Relaxed surfaces of Ba3ZrTi2O9 (P63/mmc)

Miller indices refer to the conventional cell with roughly a = 5.8 Å, c = 14.3 Å. A slab's termination, or an adsorbate's site, needn't be the most stable one. Unless it was free, the lattice is the bulk crystal's, which may come from another functional.

A (10-11) slab (24 Ba, 72 O, 16 Ti and 8 Zr atoms), relaxed in RPBE with the first 46 atoms held:
120
Lattice="11.835 0 0 2.9588 15.3659 0 0 0 25.4626" pbc="T T F"
Ti 2.959 10.964 11.175
Ti 8.876 10.964 11.175
O 5.918 1.77 11.339
O 11.835 1.77 11.339
O 4.269 9.421 11.431
O 7.566 9.421 11.431
O 10.186 9.421 11.431
O 13.484 9.421 11.431
Ba 2.959 1.705 11.523
Ba 8.876 1.705 11.523
O 1.453 4.254 11.503
O 4.464 4.254 11.503
O 7.371 4.254 11.503
O 10.382 4.254 11.503
O 2.959 6.854 11.501
O 8.876 6.854 11.501
Ba 5.918 7.098 11.619
Ba 11.835 7.098 11.619
O 5.918 14.232 12.363
O 11.835 14.232 12.363
Ba 2.959 14.496 12.424
Ba 8.876 14.496 12.424
Zr 2.959 5.119 12.731
Zr 8.876 5.119 12.731
Ba 5.918 11.109 13.038
Ba 11.835 11.109 13.038
O 2.959 11.373 13.1
O 8.876 11.373 13.1
Ba 5.918 3.141 13.843
Ba 11.835 3.141 13.843
Ba 2.959 8.533 13.939
Ba 8.876 8.533 13.939
O 1.649 0.818 14.031
O 4.269 0.818 14.031
O 7.566 0.818 14.031
O 10.186 0.818 14.031
O 2.959 3.385 13.962
O 8.876 3.385 13.962
O 1.453 5.984 13.959
O 4.464 5.984 13.959
O 7.371 5.984 13.959
O 10.382 5.984 13.959
O 5.918 8.468 14.123
O 11.835 8.468 14.123
Ti 5.918 14.641 14.288
Ti 11.835 14.641 14.288
Zr 11.838 6.826 8.027
O 5.862 12.732 8.378
O 11.808 12.774 8.392
Ba 2.99 12.913 8.503
Ba 8.907 12.966 8.498
O 11.849 5.149 8.922
O 10.38 7.667 8.857
O 13.292 7.678 8.853
Ba 8.501 5.047 9.11
Ba 5.917 10.091 9.142
O 1.239 2.52 9.228
O 7.195 2.516 9.243
Ba 3.254 4.98 9.152
O 5.9 5.069 9.192
O 4.317 7.664 9.177
O 7.526 7.653 9.174
O 4.591 2.512 9.273
O 10.535 2.604 9.292
O 2.972 10.219 9.251
O 8.864 10.211 9.254
Ba 11.833 10.314 9.375
Ti 5.906 1.148 9.636
Ti 11.9 1.071 9.647
O 13.42 15.071 9.731
O 4.328 15.047 9.792
O 7.509 14.996 9.753
O 10.248 15.034 9.777
Zr 5.952 13.638 10.145
Zr 11.836 13.735 10.14
Ti 11.758 3.616 10.25
Ti 3.109 8.44 10.183
Ti 8.728 8.446 10.185
Ti 5.91 3.683 10.294
O 4.382 12.205 10.742
O 7.431 12.19 10.723
O 10.293 12.219 10.731
O 13.371 12.226 10.722
O 4.501 13.386 14.732
O 7.363 13.414 14.739
O 10.412 13.399 14.721
O 13.258 13.379 14.74
Ti 5.925 6.556 15.168
Ti 11.912 6.622 15.213
Ti 3.107 1.793 15.277
Ti 8.726 1.799 15.28
Zr 2.958 11.87 15.323
Zr 8.842 11.966 15.318
O 13.209 10.533 15.732
O 4.546 10.571 15.686
O 7.285 10.608 15.71
O 10.465 10.558 15.671
Ti 5.93 9.091 15.826
Ti 11.77 9.167 15.816
Ba 2.961 15.291 16.088
O 2.971 0.028 16.209
O 8.863 0.019 16.212
O 13.135 7.634 16.171
O 4.64 7.722 16.22
O 7.244 7.727 16.19
O 10.596 7.719 16.235
Ba 5.918 0.147 16.32
O 4.309 2.586 16.289
O 7.518 2.575 16.285
O 5.935 5.17 16.27
Ba 8.581 5.259 16.311
Ba 3.334 5.192 16.352
O 11.821 5.09 16.541
O 1.455 2.572 16.606
O 10.378 2.56 16.609
Ba 5.887 12.638 16.965
Ba 11.804 12.692 16.96
O 2.986 12.83 17.07
O 8.932 12.873 17.085
Zr 11.832 3.413 17.436
